Relaxed structures: Fm-3m Pt(111) on C2/c Cu6Sn5(100)

11 cells of Pt(111) on 1 of Cu6Sn5(100), with [2-31] along [010]; the film is strained by +0.8% and −4.4% in the plane and +2.5% along its normal. The learned potential PET-MAD placed the film on the substrate, for up to three pairs of terminations. DFT then relaxed up to 6 Å on each side of the interface, with the rest of the substrate held and the rest of the film rigid, and the same atoms of each slab alone.

The interface (36 Cu, 66 Pt and 30 Sn atoms), relaxed in r2SCAN+rVV10:
132
Lattice="7.2367 0 0 0 9.8239 0 0 0 43.2" pbc="T T F"
Sn 4.704 1.165 7.411
Sn 2.517 6.07 7.415
Cu 3.947 3.731 7.482
Cu 3.28 8.64 7.482
Sn 6.374 4.41 8.124
Sn 0.853 9.327 8.123
Cu 7.101 1.897 8.488
Cu 0.128 6.81 8.486
Sn 2.405 2.675 9.231
Sn 4.831 7.585 9.227
Cu 3.351 0.115 9.559
Cu 3.882 5.029 9.559
Sn 5.718 0.816 10.476
Cu 0.048 3.306 10.523
Sn 1.518 5.736 10.478
Cu 7.185 8.218 10.522
Cu 1.111 0.79 10.572
Cu 6.124 5.702 10.573
Cu 3.395 1.439 11.68
Sn 4.825 3.691 11.685
Cu 3.841 6.352 11.678
Sn 2.413 8.604 11.685
Cu 0.027 4.661 12.624
Cu 7.21 9.573 12.624
Sn 1.123 2.227 12.843
Sn 6.113 7.139 12.843
Sn 4.742 0.231 13.629
Sn 2.495 5.144 13.629
Cu 3.591 2.709 13.848
Cu 3.646 7.621 13.848
Cu 7.058 1.012 14.843
Sn 6.066 3.627 14.774
Cu 0.179 5.924 14.843
Sn 1.171 8.539 14.774
Sn 2.182 1.638 15.941
Cu 4.794 1.638 15.941
Cu 3.618 4.094 15.941
Cu 2.443 6.55 15.941
Sn 5.054 6.55 15.941
Cu 3.618 9.006 15.941
Cu 7.058 2.265 17.04
Cu 0.179 7.176 17.04
Sn 1.171 4.561 17.108
Sn 6.066 9.473 17.108
Cu 3.59 0.593 18.006
Cu 3.627 5.493 17.982
Sn 4.77 3.082 18.214
Sn 2.475 8.01 18.2
Sn 1.1 1.045 19.033
Sn 6.109 5.949 19.015
Cu 7.133 3.525 19.338
Cu 0.097 8.412 19.311
Sn 2.335 4.453 20.05
Cu 3.469 1.891 20.139
Cu 3.789 6.779 20.094
Sn 4.86 9.369 20.08
Cu 1.01 2.393 21.313
Cu 6.156 7.4 21.304
Sn 1.484 7.15 21.474
Cu 7.166 9.652 21.602
Sn 5.693 2.197 21.768
Cu 0.295 4.705 21.795
Sn 2.525 0.436 22.141
Sn 4.793 5.337 22.107
Cu 3.195 3.266 22.191
Cu 3.923 8 22.21
Pt 6.007 8.242 23.83
Pt 0.102 2.885 23.877
Pt 2.024 4.698 24.046
Pt 6.666 5.591 24.046
Pt 0.682 0.207 24.102
Pt 1.38 7.368 24.091
Pt 5.354 1.073 24.153
Pt 2.684 2.004 24.317
Pt 4.698 3.755 24.263
Pt 3.988 6.499 24.338
Pt 3.366 9.146 24.384
Pt 0.967 5.846 26.435
Pt 0.293 8.529 26.426
Pt 6.893 1.406 26.467
Pt 1.59 3.202 26.494
Pt 6.237 4.067 26.477
Pt 5.598 6.742 26.492
Pt 4.959 9.406 26.536
Pt 2.249 0.507 26.585
Pt 4.268 2.263 26.568
Pt 3.584 4.956 26.551
Pt 2.911 7.653 26.601
Pt 3.826 0.791 28.84
Pt 1.175 1.709 28.814
Pt 5.799 2.589 28.814
Pt 3.156 3.478 28.825
Pt 0.525 4.382 28.785
Pt 5.138 5.264 28.827
Pt 2.495 6.156 28.824
Pt 7.118 7.048 28.762
Pt 4.487 7.937 28.835
Pt 1.833 8.845 28.841
Pt 6.464 9.725 28.796
Pt 0.741 0.222 31.104
Pt 5.346 1.115 31.104
Pt 2.715 2.008 31.104
Pt 0.083 2.901 31.104
Pt 4.688 3.794 31.104
Pt 2.057 4.687 31.104
Pt 6.662 5.58 31.104
Pt 4.03 6.473 31.104
Pt 1.399 7.366 31.104
Pt 6.004 8.259 31.104
Pt 3.373 9.152 31.104
Pt 2.271 0.518 33.411
Pt 6.876 1.411 33.411
Pt 4.245 2.305 33.411
Pt 1.613 3.198 33.411
Pt 6.219 4.091 33.411
Pt 3.587 4.984 33.411
Pt 0.955 5.877 33.411
Pt 5.561 6.77 33.411
Pt 2.929 7.663 33.411
Pt 0.297 8.556 33.411
Pt 4.903 9.449 33.411
Pt 3.793 0.828 35.761
Pt 1.162 1.721 35.761
Pt 5.767 2.614 35.761
Pt 3.135 3.507 35.761
Pt 0.504 4.4 35.761
Pt 5.109 5.293 35.761
Pt 2.478 6.186 35.761
Pt 7.083 7.079 35.761
Pt 4.451 7.972 35.761
Pt 1.82 8.865 35.761
Pt 6.425 9.758 35.761

The strained slab of Fm-3m Pt(111) alone (66 Pt atoms), relaxed in r2SCAN+rVV10:
66
Lattice="7.2367 0 0 0 9.8239 0 0 0 25.6" pbc="T T F"
Pt 0.784 0.181 7.068
Pt 5.389 1.074 7.068
Pt 2.757 1.967 7.068
Pt 0.126 2.86 7.068
Pt 4.731 3.753 7.068
Pt 2.1 4.646 7.068
Pt 6.705 5.54 7.068
Pt 4.073 6.433 7.068
Pt 1.442 7.326 7.068
Pt 6.047 8.219 7.068
Pt 3.415 9.112 7.068
Pt 2.292 0.504 9.385
Pt 6.898 1.397 9.385
Pt 4.266 2.29 9.385
Pt 1.635 3.183 9.385
Pt 6.24 4.076 9.385
Pt 3.608 4.969 9.385
Pt 0.977 5.862 9.385
Pt 5.582 6.755 9.385
Pt 2.95 7.648 9.385
Pt 0.319 8.541 9.385
Pt 4.924 9.434 9.385
Pt 3.814 0.82 11.669
Pt 1.183 1.713 11.669
Pt 5.788 2.606 11.669
Pt 3.157 3.499 11.669
Pt 0.525 4.392 11.669
Pt 5.13 5.285 11.668
Pt 2.499 6.178 11.669
Pt 7.104 7.071 11.669
Pt 4.472 7.965 11.668
Pt 1.841 8.858 11.669
Pt 6.446 9.751 11.668
Pt 0.741 0.223 13.951
Pt 5.346 1.116 13.951
Pt 2.715 2.009 13.951
Pt 0.083 2.902 13.951
Pt 4.688 3.795 13.951
Pt 2.057 4.688 13.951
Pt 6.662 5.581 13.951
Pt 4.03 6.474 13.951
Pt 1.399 7.367 13.951
Pt 6.004 8.26 13.951
Pt 3.373 9.153 13.951
Pt 2.271 0.519 16.259
Pt 6.876 1.412 16.259
Pt 4.245 2.306 16.259
Pt 1.613 3.199 16.259
Pt 6.219 4.092 16.259
Pt 3.587 4.985 16.259
Pt 0.955 5.878 16.259
Pt 5.561 6.771 16.259
Pt 2.929 7.664 16.259
Pt 0.297 8.557 16.259
Pt 4.903 9.45 16.259
Pt 3.793 0.829 18.609
Pt 1.162 1.722 18.609
Pt 5.767 2.615 18.609
Pt 3.135 3.508 18.609
Pt 0.504 4.401 18.609
Pt 5.109 5.294 18.609
Pt 2.478 6.187 18.609
Pt 7.083 7.08 18.609
Pt 4.451 7.973 18.609
Pt 1.82 8.866 18.609
Pt 6.425 9.759 18.609

The slab of C2/c Cu6Sn5(100) alone (36 Cu and 30 Sn atoms), relaxed in r2SCAN+rVV10:
66
Lattice="7.2367 0 0 0 9.8239 0 0 0 28.8" pbc="T T F"
Sn 6.291 4.274 6.742
Sn 0.934 9.192 6.738
Cu 0.19 1.898 7.048
Cu 7.044 6.812 7.044
Sn 2.65 2.724 7.697
Sn 4.585 7.64 7.698
Cu 3.293 0.071 7.983
Cu 3.943 4.985 7.98
Sn 1.47 5.638 8.747
Sn 5.764 0.724 8.754
Cu 1.169 0.83 9.112
Cu 0.103 3.275 9.079
Cu 6.066 5.744 9.111
Cu 7.133 8.185 9.08
Cu 3.475 1.439 10.092
Cu 3.76 6.348 10.092
Sn 4.862 3.676 10.156
Sn 2.376 8.586 10.154
Cu 0.068 4.696 11.112
Cu 7.169 9.605 11.114
Sn 1.151 2.243 11.328
Sn 6.087 7.153 11.329
Sn 4.742 0.231 12.091
Sn 2.495 5.144 12.091
Cu 3.591 2.709 12.311
Cu 3.646 7.621 12.311
Sn 6.066 3.627 13.237
Sn 1.171 8.539 13.237
Cu 7.058 1.012 13.306
Cu 0.179 5.924 13.306
Sn 2.182 1.638 14.404
Cu 4.794 1.638 14.404
Cu 3.618 4.094 14.404
Cu 2.443 6.55 14.404
Sn 5.054 6.55 14.404
Cu 3.618 9.006 14.404
Cu 7.058 2.265 15.502
Cu 0.179 7.176 15.502
Sn 1.171 4.561 15.571
Sn 6.066 9.473 15.571
Cu 3.591 0.567 16.498
Cu 3.646 5.479 16.498
Sn 4.742 3.045 16.717
Sn 2.495 7.957 16.717
Sn 1.156 1.048 17.454
Sn 6.081 5.96 17.454
Cu 7.156 3.499 17.686
Cu 0.08 8.411 17.687
Sn 2.372 4.496 18.612
Sn 4.864 9.408 18.612
Cu 3.469 1.81 18.712
Cu 3.768 6.722 18.712
Cu 0.098 0.011 19.693
Cu 1.181 2.442 19.681
Cu 7.138 4.922 19.693
Cu 6.054 7.353 19.681
Sn 5.765 2.515 20.019
Sn 1.471 7.427 20.018
Cu 3.293 3.226 20.778
Cu 3.942 8.139 20.777
Sn 2.622 0.548 21.167
Sn 4.613 5.46 21.168
Cu 0.176 1.359 21.735
Cu 7.059 6.271 21.734
Sn 0.835 3.89 22.054
Sn 6.398 8.802 22.054

The interface (36 Cu, 66 Pt and 30 Sn atoms), relaxed in r2SCAN+rVV10:
132
Lattice="7.2367 0 0 0 9.8239 0 0 0 43.2" pbc="T T F"
Sn 6.235 1.879 7.321
Sn 1.001 6.79 7.317
Cu 0.126 4.213 7.645
Cu 7.111 9.12 7.647
Sn 4.963 4.848 8.417
Sn 2.27 9.757 8.416
Cu 4.841 0.044 8.591
Cu 3.761 2.361 8.593
Cu 2.394 4.956 8.591
Cu 3.477 7.271 8.595
Sn 1.247 2.819 9.587
Sn 5.989 7.73 9.586
Cu 7.097 0.613 9.707
Cu 0.14 5.525 9.707
Cu 3.629 3.85 10.627
Cu 3.606 8.762 10.627
Sn 4.806 1.417 10.888
Sn 2.433 6.328 10.888
Sn 6.087 4.31 11.601
Sn 1.151 9.222 11.602
Cu 0.021 1.913 11.855
Cu 7.216 6.828 11.853
Cu 3.44 0.194 12.834
Sn 2.448 2.809 12.765
Cu 3.797 5.106 12.834
Sn 4.789 7.721 12.765
Cu 1.175 0.82 13.932
Sn 5.801 0.82 13.932
Cu 0 3.276 13.932
Sn 1.436 5.732 13.932
Cu 6.062 5.732 13.932
Cu 0 8.188 13.932
Cu 3.44 1.447 15.03
Cu 3.797 6.359 15.03
Sn 4.789 3.743 15.099
Sn 2.448 8.655 15.099
Cu 0.027 4.661 16.026
Cu 7.21 9.573 16.026
Sn 1.123 2.227 16.245
Sn 6.113 7.139 16.245
Sn 4.742 0.231 17.03
Sn 2.495 5.144 17.03
Cu 3.591 2.709 17.249
Cu 3.646 7.621 17.249
Cu 7.006 1.057 18.125
Sn 6.004 3.677 18.122
Sn 1.221 8.538 18.106
Cu 0.201 5.925 18.192
Sn 2.15 1.544 19.217
Sn 5.029 6.465 19.3
Cu 4.719 1.709 19.406
Cu 2.466 6.56 19.419
Cu 3.573 4.053 19.453
Cu 3.549 8.979 19.502
Sn 6.089 9.463 20.11
Cu 7.018 2.348 20.22
Cu 0.223 7.26 20.282
Sn 1.125 4.598 20.453
Cu 3.442 5.398 21.707
Sn 4.343 2.855 21.836
Sn 2.467 7.95 21.901
Cu 4.379 0.033 21.979
Sn 1.161 1.198 22.162
Sn 6.143 6.138 22.226
Cu 7.006 3.553 22.347
Cu 7.044 8.764 22.305
Pt 2.551 4.056 23.814
Pt 3.241 1.39 23.895
Pt 5.88 0.457 24.157
Pt 4.483 5.818 24.226
Pt 1.94 6.685 24.173
Pt 3.906 8.514 24.177
Pt 5.225 3.161 24.273
Pt 1.302 9.378 24.311
Pt 7.197 4.967 24.418
Pt 6.51 7.61 24.442
Pt 0.593 2.311 24.451
Pt 4.785 1.634 26.516
Pt 4.119 4.327 26.545
Pt 0.177 0.755 26.635
Pt 2.202 2.545 26.553
Pt 1.545 5.199 26.589
Pt 3.476 7.021 26.587
Pt 0.873 7.881 26.647
Pt 5.42 8.815 26.623
Pt 2.81 9.714 26.559
Pt 6.744 3.445 26.697
Pt 6.086 6.115 26.689
Pt 4.353 0.176 28.873
Pt 1.735 1.052 28.907
Pt 6.33 1.941 28.924
Pt 3.712 2.835 28.855
Pt 1.088 3.725 28.917
Pt 5.67 4.627 28.941
Pt 3.057 5.512 28.883
Pt 0.429 6.402 28.929
Pt 5.012 7.317 28.922
Pt 2.396 8.202 28.911
Pt 6.993 9.091 28.913
Pt 5.896 0.47 31.196
Pt 3.264 1.363 31.196
Pt 0.633 2.256 31.196
Pt 5.238 3.149 31.196
Pt 2.607 4.043 31.196
Pt 7.212 4.936 31.196
Pt 4.58 5.829 31.196
Pt 1.949 6.722 31.196
Pt 6.554 7.615 31.196
Pt 3.922 8.508 31.196
Pt 1.291 9.401 31.196
Pt 0.189 0.767 33.503
Pt 4.795 1.66 33.503
Pt 2.163 2.553 33.503
Pt 6.768 3.446 33.503
Pt 4.137 4.339 33.503
Pt 1.505 5.232 33.503
Pt 6.11 6.125 33.503
Pt 3.479 7.018 33.503
Pt 0.847 7.912 33.503
Pt 5.452 8.805 33.503
Pt 2.821 9.698 33.503
Pt 4.343 0.183 35.854
Pt 1.711 1.076 35.854
Pt 6.317 1.969 35.854
Pt 3.685 2.862 35.854
Pt 1.054 3.755 35.854
Pt 5.659 4.648 35.854
Pt 3.027 5.541 35.854
Pt 0.396 6.435 35.854
Pt 5.001 7.328 35.854
Pt 2.369 8.221 35.854
Pt 6.974 9.114 35.854
